Relaxed structures: P6/mmm SrPd5(0001) on Fm-3m Cu(111)

4 cells of SrPd5(0001) on 19 of Cu(111), with [2-1-10] along [2-53]; the film is strained by +2.1% and +2.1% in the plane and −1.6% along its normal. The learned potential PET-MAD placed the film on the substrate, for up to three pairs of terminations. DFT then relaxed up to 6 Å on each side of the interface, with the rest of the substrate held and the rest of the film rigid, and the same atoms of each slab alone.

The interface (114 Cu, 60 Pd and 12 Sr atoms), relaxed in r2SCAN+rVV10:
186
Lattice="-1.262 -10.929 0 8.8338 -6.5574 0 0 0 38.4" pbc="T T F"
Cu 5.048 -14.577 7.681
Cu 7.572 -14.577 7.681
Cu 1.262 -12.391 7.681
Cu 3.787 -12.391 7.681
Cu 6.31 -12.391 7.681
Cu 0.001 -10.205 7.681
Cu 2.525 -10.205 7.681
Cu 5.048 -10.205 7.681
Cu 7.572 -10.205 7.681
Cu 1.263 -8.019 7.681
Cu 3.787 -8.019 7.681
Cu 6.31 -8.019 7.681
Cu 0.001 -5.834 7.681
Cu 2.525 -5.834 7.681
Cu 5.048 -5.834 7.681
Cu 7.572 -5.834 7.681
Cu 1.263 -3.648 7.681
Cu 3.787 -3.648 7.681
Cu 0.001 -1.462 7.681
Cu 7.572 -16.034 9.709
Cu 3.786 -13.849 9.709
Cu 6.31 -13.849 9.709
Cu 0 -11.663 9.709
Cu 2.524 -11.663 9.709
Cu 5.048 -11.663 9.709
Cu 7.572 -11.663 9.709
Cu 1.262 -9.477 9.709
Cu 3.786 -9.477 9.709
Cu 6.31 -9.477 9.709
Cu 0 -7.291 9.709
Cu 2.524 -7.291 9.709
Cu 5.048 -7.291 9.709
Cu 7.572 -7.291 9.709
Cu 1.262 -5.106 9.709
Cu 3.786 -5.106 9.709
Cu 6.31 -5.106 9.709
Cu 0 -2.92 9.709
Cu 2.524 -2.92 9.709
Cu 6.315 -15.298 11.742
Cu 2.529 -13.113 11.742
Cu 5.053 -13.113 11.742
Cu 7.577 -13.113 11.742
Cu -1.257 -10.927 11.742
Cu 1.267 -10.927 11.742
Cu 3.791 -10.927 11.742
Cu 6.315 -10.927 11.742
Cu 0.005 -8.741 11.742
Cu 2.529 -8.741 11.742
Cu 5.053 -8.741 11.742
Cu 7.577 -8.741 11.742
Cu 1.267 -6.555 11.742
Cu 3.791 -6.555 11.742
Cu 6.315 -6.555 11.742
Cu 0.005 -4.369 11.742
Cu 2.529 -4.369 11.742
Cu 5.053 -4.369 11.742
Cu 1.267 -2.184 11.742
Cu 5.073 -14.569 13.792
Cu 7.584 -14.56 13.776
Cu 1.273 -12.393 13.791
Cu 3.8 -12.395 13.784
Cu 6.33 -12.378 13.783
Cu 0.026 -10.202 13.776
Cu 2.544 -10.21 13.781
Cu 5.064 -10.202 13.787
Cu 7.593 -10.196 13.786
Cu 1.274 -8.025 13.785
Cu 3.793 -8.009 13.784
Cu 6.313 -8.014 13.783
Cu 0.023 -5.827 13.791
Cu 2.534 -5.825 13.794
Cu 5.057 -5.823 13.79
Cu 7.576 -5.837 13.776
Cu 1.279 -3.641 13.796
Cu 3.798 -3.647 13.797
Cu 0.005 -1.45 13.789
Cu 7.574 -16.033 15.76
Cu 3.811 -13.874 15.832
Cu 6.319 -13.804 15.843
Cu 2.513 -11.68 15.833
Cu 5.029 -11.68 15.812
Cu 7.598 -11.666 15.831
Cu 0.009 -11.647 15.823
Cu 1.299 -9.505 15.841
Cu 3.784 -9.45 15.808
Cu 6.336 -9.486 15.814
Cu -0.013 -7.295 15.822
Cu 2.491 -7.297 15.825
Cu 5.041 -7.268 15.833
Cu 7.532 -7.308 15.84
Cu 6.324 -5.117 15.827
Cu 0.013 -2.885 15.829
Cu 1.281 -5.076 15.858
Cu 3.76 -5.103 15.857
Cu 2.541 -2.945 15.868
Cu 6.366 -15.23 17.785
Cu 2.608 -13.158 17.843
Cu 6.254 -11.013 17.787
Cu 3.743 -10.833 17.788
Cu 0.036 -8.829 17.781
Cu 5.146 -8.746 17.794
Cu 3.693 -6.603 17.834
Cu 1.179 -6.507 17.832
Cu 8.74 -6.545 17.776
Cu 5.045 -4.466 17.837
Cu 0 -4.273 17.838
Cu 1.335 -2.135 17.839
Cu 5.044 -13.137 17.98
Cu 7.574 -13.093 17.974
Cu 1.28 -10.945 17.986
Cu 2.504 -8.728 17.967
Cu 7.588 -8.733 17.976
Cu 6.284 -6.566 17.98
Cu 2.523 -4.363 18.559
Pd 5.946 -16.088 19.999
Pd 3.738 -14.259 20.002
Pd 1.584 -12.623 20
Pd 4.28 -11.637 19.995
Pd -0.422 -10.84 19.993
Pd 6.64 -10.136 19.997
Pd 4.169 -8.851 19.995
Pd -0.531 -8.052 19.991
Pd 2.17 -7.063 19.999
Pd 4.668 -6.016 19.996
Pd 0.012 -5.428 19.995
Pd 0.357 -2.746 20.002
Pd 7.559 -16.039 22.136
Sr 6.292 -13.123 22.063
Pd 5.029 -10.207 22.135
Sr 1.876 -9.841 22.064
Sr 6.927 -7.656 22.062
Pd 3.785 -7.308 22.149
Pd 0.604 -6.938 22.149
Pd 3.145 -12.746 22.153
Pd 8.172 -10.578 22.151
Pd 5.672 -4.742 22.154
Sr 2.507 -4.38 22.163
Pd 1.235 -1.446 22.152
Pd 5.983 -15.854 24.291
Pd 3.771 -14.214 24.292
Pd 1.56 -12.577 24.293
Pd 4.085 -11.479 24.294
Pd -0.646 -10.932 24.291
Pd 6.604 -10.389 24.291
Pd 4.399 -8.754 24.29
Pd -0.331 -8.208 24.293
Pd 2.193 -7.109 24.29
Pd 4.72 -6.021 24.295
Pd -0.018 -5.474 24.292
Pd 0.296 -2.738 24.293
Sr 6.293 -13.123 26.337
Sr 1.876 -9.844 26.337
Sr 6.924 -7.658 26.337
Sr 2.507 -4.379 26.337
Pd 7.555 -16.037 26.428
Pd 3.138 -12.758 26.428
Pd 8.186 -10.573 26.428
Pd 5.032 -10.206 26.428
Pd 3.769 -7.294 26.428
Pd 0.615 -6.927 26.428
Pd 5.663 -4.742 26.428
Pd 1.246 -1.463 26.428
Pd 5.979 -15.855 28.565
Pd 3.772 -14.214 28.566
Pd 1.562 -12.577 28.565
Pd 4.088 -11.483 28.564
Pd -0.645 -10.935 28.566
Pd 6.61 -10.391 28.565
Pd 4.403 -8.749 28.566
Pd -0.329 -8.205 28.564
Pd 2.193 -7.112 28.565
Pd 4.719 -6.019 28.564
Pd -0.014 -5.471 28.566
Pd 0.302 -2.74 28.564
Sr 6.293 -13.12 30.399
Sr 1.876 -9.841 30.399
Sr 6.924 -7.655 30.399
Sr 2.507 -4.377 30.399
Pd 7.555 -16.03 30.738
Pd 3.138 -12.752 30.738
Pd 8.186 -10.566 30.738
Pd 5.031 -10.206 30.738
Pd 3.769 -7.287 30.738
Pd 0.614 -6.928 30.738
Pd 5.662 -4.742 30.738
Pd 1.245 -1.463 30.738

The strained slab of P6/mmm SrPd5(0001) alone (60 Pd and 12 Sr atoms), relaxed in r2SCAN+rVV10:
72
Lattice="-1.262 -10.929 0 8.8338 -6.5574 0 0 0 24" pbc="T T F"
Pd 5.977 -15.854 6.651
Pd 3.769 -14.214 6.661
Pd 1.56 -12.575 6.652
Pd 4.084 -11.482 6.651
Pd -0.647 -10.935 6.66
Pd 6.608 -10.389 6.651
Pd 4.4 -8.75 6.662
Pd -0.334 -8.203 6.651
Pd 2.191 -7.11 6.651
Pd 4.714 -6.017 6.651
Pd -0.016 -5.471 6.662
Pd 0.298 -2.738 6.652
Sr 6.293 -13.122 8.605
Sr 1.876 -9.843 8.605
Sr 6.923 -7.657 8.605
Sr 2.506 -4.378 8.608
Pd 7.553 -16.03 8.796
Pd 3.136 -12.75 8.796
Pd 8.182 -10.565 8.796
Pd 5.034 -10.215 8.796
Pd 3.766 -7.286 8.796
Pd 0.617 -6.936 8.796
Pd 5.664 -4.75 8.797
Pd 1.247 -1.47 8.797
Pd 5.977 -15.855 10.915
Pd 3.768 -14.216 10.909
Pd 1.56 -12.576 10.915
Pd 4.084 -11.483 10.916
Pd -0.649 -10.937 10.909
Pd 6.608 -10.39 10.916
Pd 4.399 -8.751 10.908
Pd -0.333 -8.205 10.916
Pd 2.191 -7.112 10.915
Pd 4.715 -6.019 10.916
Pd -0.018 -5.472 10.909
Pd 0.298 -2.74 10.916
Sr 6.292 -13.124 12.966
Sr 1.875 -9.845 12.966
Sr 6.923 -7.659 12.966
Sr 2.506 -4.381 12.966
Pd 7.554 -16.038 13.057
Pd 3.137 -12.76 13.057
Pd 8.185 -10.574 13.057
Pd 5.031 -10.207 13.057
Pd 3.768 -7.295 13.057
Pd 0.614 -6.929 13.057
Pd 5.662 -4.743 13.057
Pd 1.245 -1.464 13.057
Pd 5.978 -15.857 15.194
Pd 3.77 -14.215 15.195
Pd 1.561 -12.578 15.194
Pd 4.087 -11.485 15.193
Pd -0.647 -10.937 15.195
Pd 6.609 -10.392 15.194
Pd 4.401 -8.751 15.195
Pd -0.33 -8.206 15.193
Pd 2.192 -7.113 15.194
Pd 4.718 -6.02 15.193
Pd -0.016 -5.472 15.195
Pd 0.301 -2.741 15.193
Sr 6.292 -13.121 17.028
Sr 1.875 -9.842 17.028
Sr 6.923 -7.657 17.028
Sr 2.506 -4.378 17.028
Pd 7.554 -16.032 17.368
Pd 3.137 -12.753 17.368
Pd 8.185 -10.567 17.368
Pd 5.029 -10.208 17.367
Pd 3.768 -7.289 17.368
Pd 0.613 -6.929 17.367
Pd 5.66 -4.743 17.367
Pd 1.244 -1.464 17.367

The interface (114 Cu, 60 Pd and 12 Sr atoms), relaxed in r2SCAN+rVV10:
186
Lattice="-1.262 -10.929 0 8.8338 -6.5574 0 0 0 38.4" pbc="T T F"
Cu 5.048 -14.577 7.642
Cu 7.572 -14.577 7.642
Cu 1.262 -12.391 7.642
Cu 3.787 -12.391 7.642
Cu 6.31 -12.391 7.642
Cu 0.001 -10.205 7.642
Cu 2.525 -10.205 7.642
Cu 5.048 -10.205 7.642
Cu 7.572 -10.205 7.642
Cu 1.263 -8.019 7.642
Cu 3.787 -8.019 7.642
Cu 6.31 -8.019 7.642
Cu 0.001 -5.834 7.642
Cu 2.525 -5.834 7.642
Cu 5.048 -5.834 7.642
Cu 7.572 -5.834 7.642
Cu 1.263 -3.648 7.642
Cu 3.787 -3.648 7.642
Cu 0.001 -1.462 7.642
Cu 7.572 -16.034 9.67
Cu 3.786 -13.849 9.67
Cu 6.31 -13.849 9.67
Cu 0 -11.663 9.67
Cu 2.524 -11.663 9.67
Cu 5.048 -11.663 9.67
Cu 7.572 -11.663 9.67
Cu 1.262 -9.477 9.67
Cu 3.786 -9.477 9.67
Cu 6.31 -9.477 9.67
Cu 0 -7.291 9.67
Cu 2.524 -7.291 9.67
Cu 5.048 -7.291 9.67
Cu 7.572 -7.291 9.67
Cu 1.262 -5.106 9.67
Cu 3.786 -5.106 9.67
Cu 6.31 -5.106 9.67
Cu 0 -2.92 9.67
Cu 2.524 -2.92 9.67
Cu 6.315 -15.298 11.702
Cu 2.529 -13.113 11.702
Cu 5.053 -13.113 11.702
Cu 7.577 -13.113 11.702
Cu -1.257 -10.927 11.702
Cu 1.267 -10.927 11.702
Cu 3.791 -10.927 11.702
Cu 6.315 -10.927 11.702
Cu 0.005 -8.741 11.702
Cu 2.529 -8.741 11.702
Cu 5.053 -8.741 11.702
Cu 7.577 -8.741 11.702
Cu 1.267 -6.555 11.702
Cu 3.791 -6.555 11.702
Cu 6.315 -6.555 11.702
Cu 0.005 -4.369 11.702
Cu 2.529 -4.369 11.702
Cu 5.053 -4.369 11.702
Cu 1.267 -2.184 11.702
Cu 1.277 -12.364 13.748
Cu 6.296 -12.404 13.729
Cu 7.574 -10.201 13.704
Cu 1.297 -8.019 13.746
Cu 0.016 -5.836 13.701
Cu 2.568 -5.843 13.729
Cu 1.279 -3.632 13.699
Cu 0.014 -1.423 13.733
Cu 5.05 -14.579 13.776
Cu 7.583 -14.573 13.755
Cu 3.783 -12.394 13.759
Cu 0.018 -10.176 13.76
Cu 2.543 -10.198 13.775
Cu 5.05 -10.211 13.753
Cu 3.822 -8.027 13.761
Cu 6.328 -8.011 13.759
Cu 5.078 -5.838 13.777
Cu 7.589 -5.813 13.779
Cu 3.804 -3.646 13.752
Cu 7.557 -11.691 15.678
Cu 0.039 -7.292 15.744
Cu 1.294 -5.097 15.668
Cu -0.018 -2.89 15.676
Cu 2.51 -2.882 15.74
Cu 6.312 -13.865 15.805
Cu 3.769 -13.839 15.846
Cu 5.02 -11.685 15.802
Cu -0.003 -11.62 15.796
Cu 2.519 -11.65 15.841
Cu 1.282 -9.468 15.834
Cu 3.79 -9.487 15.845
Cu 6.295 -9.506 15.761
Cu 2.569 -7.298 15.793
Cu 7.561 -7.278 15.814
Cu 3.805 -5.092 15.798
Cu 7.589 -16.02 15.856
Cu 5.06 -7.302 15.857
Cu 6.315 -5.099 15.872
Cu -0.006 -4.372 17.575
Cu 7.691 -13.112 17.746
Cu 1.314 -6.436 17.729
Cu 2.452 -4.277 17.732
Cu 1.135 -2.198 17.736
Cu 6.378 -11.039 17.762
Cu 7.522 -8.846 17.765
Cu 6.36 -15.279 17.943
Cu 2.435 -13.09 17.883
Cu 5.086 -13.141 17.876
Cu 3.808 -10.967 17.928
Cu 1.21 -10.914 17.911
Cu 5.069 -8.795 17.892
Cu 0.063 -8.687 17.878
Cu 2.558 -8.674 17.916
Cu 6.301 -6.58 17.945
Cu 8.795 -6.588 17.896
Cu 3.778 -6.482 17.888
Cu 5.007 -4.33 17.924
Pd 6.708 -13.507 19.939
Pd 5.479 -10.417 19.94
Pd 7.553 -7.757 19.949
Pd 1.284 -7.459 19.931
Pd 3.333 -4.796 19.942
Pd 2.02 -1.621 19.933
Pd 2.506 -10.149 19.989
Pd 6.287 -5.047 20.009
Sr -0.015 -4.317 20.472
Sr 3.751 -13.058 20.675
Sr -0.658 -9.762 20.677
Sr 4.408 -7.602 20.683
Pd -0.347 -7.022 22.14
Pd 2.492 -3.239 22.139
Pd 6.298 -11.941 22.158
Pd 6.631 -9.232 22.159
Pd 2.169 -5.957 22.153
Pd 0.31 -1.598 22.16
Pd 5.967 -14.689 22.263
Pd 1.563 -11.418 22.262
Pd 4.079 -10.32 22.257
Pd 1.867 -8.691 22.257
Pd 6.93 -6.495 22.26
Pd 4.714 -4.866 22.268
Pd 6.949 -13.383 24.36
Pd 5.693 -10.505 24.363
Pd 2.505 -10.138 24.399
Pd 7.569 -7.984 24.363
Pd 1.219 -7.195 24.358
Pd 6.297 -5.044 24.4
Pd 3.089 -4.667 24.359
Pd 1.859 -1.803 24.36
Sr 3.77 -13.057 24.548
Sr -0.648 -9.779 24.549
Sr -0.022 -4.31 24.464
Sr 4.394 -7.587 24.551
Pd 5.977 -14.694 26.524
Pd 6.289 -11.962 26.522
Pd 1.56 -11.416 26.524
Pd 4.082 -10.325 26.524
Pd 6.608 -9.23 26.524
Pd 1.872 -8.683 26.522
Pd -0.334 -7.047 26.524
Pd 6.92 -6.498 26.522
Pd 2.191 -5.951 26.524
Pd 4.713 -4.861 26.524
Pd 2.503 -3.219 26.522
Pd 0.297 -1.582 26.524
Pd 6.925 -13.415 28.647
Pd 5.663 -10.501 28.648
Pd 2.508 -10.137 28.647
Pd 7.556 -7.951 28.647
Pd 1.246 -7.222 28.648
Pd 6.294 -5.036 28.648
Pd 3.139 -4.672 28.647
Pd 1.877 -1.758 28.648
Sr 3.77 -13.051 28.768
Sr -0.647 -9.773 28.768
Sr 4.401 -7.587 28.768
Sr -0.016 -4.308 28.768
Pd 5.976 -14.689 30.802
Pd 6.287 -11.958 30.801
Pd 1.56 -11.411 30.802
Pd 4.081 -10.318 30.801
Pd 6.608 -9.225 30.802
Pd 1.871 -8.679 30.801
Pd -0.336 -7.039 30.801
Pd 6.918 -6.493 30.801
Pd 2.191 -5.946 30.802
Pd 4.712 -4.853 30.801
Pd 2.502 -3.215 30.801
Pd 0.295 -1.575 30.801

The strained slab of P6/mmm SrPd5(0001) alone (60 Pd and 12 Sr atoms), relaxed in r2SCAN+rVV10:
72
Lattice="-1.262 -10.929 0 8.8338 -6.5574 0 0 0 24" pbc="T T F"
Pd 6.922 -13.433 6.616
Pd 5.658 -10.481 6.616
Pd 2.508 -10.121 6.616
Pd 7.555 -7.971 6.616
Pd 1.237 -7.237 6.616
Pd 6.286 -5.014 6.616
Pd 3.142 -4.658 6.616
Pd 1.866 -1.77 6.616
Sr 3.766 -13.04 6.986
Sr -0.653 -9.781 6.986
Sr 4.398 -7.577 6.986
Sr -0.02 -4.318 6.986
Pd 5.974 -14.69 8.812
Pd 6.29 -11.958 8.795
Pd 1.557 -11.412 8.8
Pd 4.081 -10.317 8.807
Pd 6.605 -9.226 8.812
Pd 1.873 -8.679 8.808
Pd -0.336 -7.041 8.807
Pd 6.921 -6.493 8.794
Pd 2.188 -5.947 8.8
Pd 4.712 -4.853 8.809
Pd 2.504 -3.215 8.806
Pd 0.295 -1.577 8.808
Pd 6.919 -13.408 10.943
Pd 5.66 -10.508 10.943
Pd 2.501 -10.139 10.943
Pd 7.549 -7.943 10.943
Pd 1.244 -7.22 10.943
Pd 6.292 -5.044 10.943
Pd 3.132 -4.674 10.943
Pd 1.875 -1.756 10.943
Sr 3.765 -13.055 11.047
Sr -0.651 -9.77 11.047
Sr 4.396 -7.59 11.047
Sr -0.021 -4.305 11.047
Pd 5.975 -14.692 13.087
Pd 6.287 -11.959 13.085
Pd 1.558 -11.413 13.087
Pd 4.081 -10.323 13.086
Pd 6.606 -9.227 13.087
Pd 1.87 -8.681 13.085
Pd -0.336 -7.044 13.086
Pd 6.918 -6.495 13.085
Pd 2.189 -5.948 13.087
Pd 4.712 -4.858 13.086
Pd 2.501 -3.216 13.085
Pd 0.295 -1.58 13.086
Pd 6.923 -13.413 15.21
Pd 5.661 -10.498 15.21
Pd 2.506 -10.134 15.21
Pd 7.554 -7.948 15.21
Pd 1.245 -7.22 15.21
Pd 6.292 -5.034 15.21
Pd 3.137 -4.67 15.21
Pd 1.875 -1.755 15.21
Sr 3.768 -13.049 15.33
Sr -0.649 -9.77 15.33
Sr 4.399 -7.584 15.33
Sr -0.018 -4.305 15.33
Pd 5.975 -14.687 17.364
Pd 6.286 -11.955 17.363
Pd 1.558 -11.408 17.364
Pd 4.079 -10.315 17.363
Pd 6.606 -9.222 17.364
Pd 1.869 -8.676 17.363
Pd -0.338 -7.036 17.363
Pd 6.917 -6.491 17.363
Pd 2.189 -5.943 17.364
Pd 4.71 -4.85 17.363
Pd 2.5 -3.212 17.363
Pd 0.293 -1.572 17.363
